Relaxed crystal structures

K3AgSn3Se8 (P4/nbm), relaxed in r2SCAN+rVV10:
{"group": "P4/nbm", "origin": 2, "cell": {"a": 8.066, "c": 13.46}, "sites": [["K", "2a", 0.25, 0.25, 0], ["K", "4g", 0.25, 0.25, 0.271], ["Ag", "2c", 0.75, 0.25, 0], ["Sn", "2d", 0.75, 0.25, 0.5], ["Sn", "4h", 0.75, 0.25, 0.2396], ["Se", "8m", 0.0681, 0.9319, 0.1365], ["Se", "8m", 0.0826, 0.9174, 0.6253]]}

BaAgTeF (P4/nmm), relaxed in r2SCAN+rVV10:
{"group": "P4/nmm", "origin": 2, "cell": {"a": 4.529, "c": 9.545}, "sites": [["Ba", "2c", 0.25, 0.25, 0.1462], ["Ag", "2b", 0.75, 0.25, 0.5], ["Te", "2c", 0.25, 0.25, 0.6871], ["F", "2a", 0.75, 0.25, 0]]}

SrAgTeF (P4/nmm), relaxed in r2SCAN+rVV10:
{"group": "P4/nmm", "origin": 2, "cell": {"a": 4.311, "c": 9.586}, "sites": [["Sr", "2c", 0.25, 0.25, 0.1351], ["Ag", "2b", 0.75, 0.25, 0.5], ["Te", "2c", 0.25, 0.25, 0.6999], ["F", "2a", 0.75, 0.25, 0]]}

LaAgOTe (P4/nmm), relaxed in r2SCAN+rVV10:
{"group": "P4/nmm", "origin": 2, "cell": {"a": 4.219, "c": 9.874}, "sites": [["La", "2c", 0.25, 0.25, 0.1175], ["Ag", "2b", 0.75, 0.25, 0.5], ["Te", "2c", 0.25, 0.25, 0.6988], ["O", "2a", 0.75, 0.25, 0]]}

BaAgPoF (P4/nmm), relaxed in r2SCAN+rVV10:
{"group": "P4/nmm", "origin": 2, "cell": {"a": 4.608, "c": 9.649}, "sites": [["Ba", "2c", 0.25, 0.25, 0.1408], ["Ag", "2b", 0.75, 0.25, 0.5], ["Po", "2c", 0.25, 0.25, 0.6923], ["F", "2a", 0.75, 0.25, 0]]}

TlAgI2 (I4/mcm), relaxed in r2SCAN:
{"group": "I4/mcm", "cell": {"a": 8.418, "c": 7.769}, "sites": [["Tl", "4a", 0, 0, 0.25], ["Ag", "4b", 0, 0.5, 0.25], ["I", "8h", 0.1793, 0.6793, 0]]}

AgInI2 (I4/mcm), relaxed in r2SCAN+rVV10:
{"group": "I4/mcm", "cell": {"a": 8.283, "c": 7.577}, "sites": [["In", "4a", 0, 0, 0.25], ["Ag", "4b", 0, 0.5, 0.25], ["I", "8h", 0.1835, 0.6835, 0]]}

AgInI2 (I4/mcm), relaxed in r2SCAN:
{"group": "I4/mcm", "cell": {"a": 8.409, "c": 7.672}, "sites": [["In", "4a", 0, 0, 0.25], ["Ag", "4b", 0, 0.5, 0.25], ["I", "8h", 0.1807, 0.6807, 0]]}

BaAgTeF (R-3m), relaxed in r2SCAN+rVV10:
{"group": "R-3m", "cell": {"a": 4.601, "c": 34.775}, "sites": [["Ba", "6c", 0, 0, 0.383], ["Ag", "6c", 0, 0, 0.1937], ["Te", "6c", 0, 0, 0.111], ["F", "6c", 0, 0, 0.3083]]}

BaAgTeF (P4/mmm), relaxed in r2SCAN+rVV10:
{"group": "P4/mmm", "cell": {"a": 4.433, "c": 20.352}, "sites": [["Ba", "1a", 0, 0, 0], ["Ba", "1b", 0, 0, 0.5], ["Ba", "2h", 0.5, 0.5, 0.354], ["Te", "2h", 0.5, 0.5, 0.0917], ["Te", "2g", 0, 0, 0.273], ["Ag", "4i", 0, 0.5, 0.183], ["F", "4i", 0, 0.5, 0.4265]]}
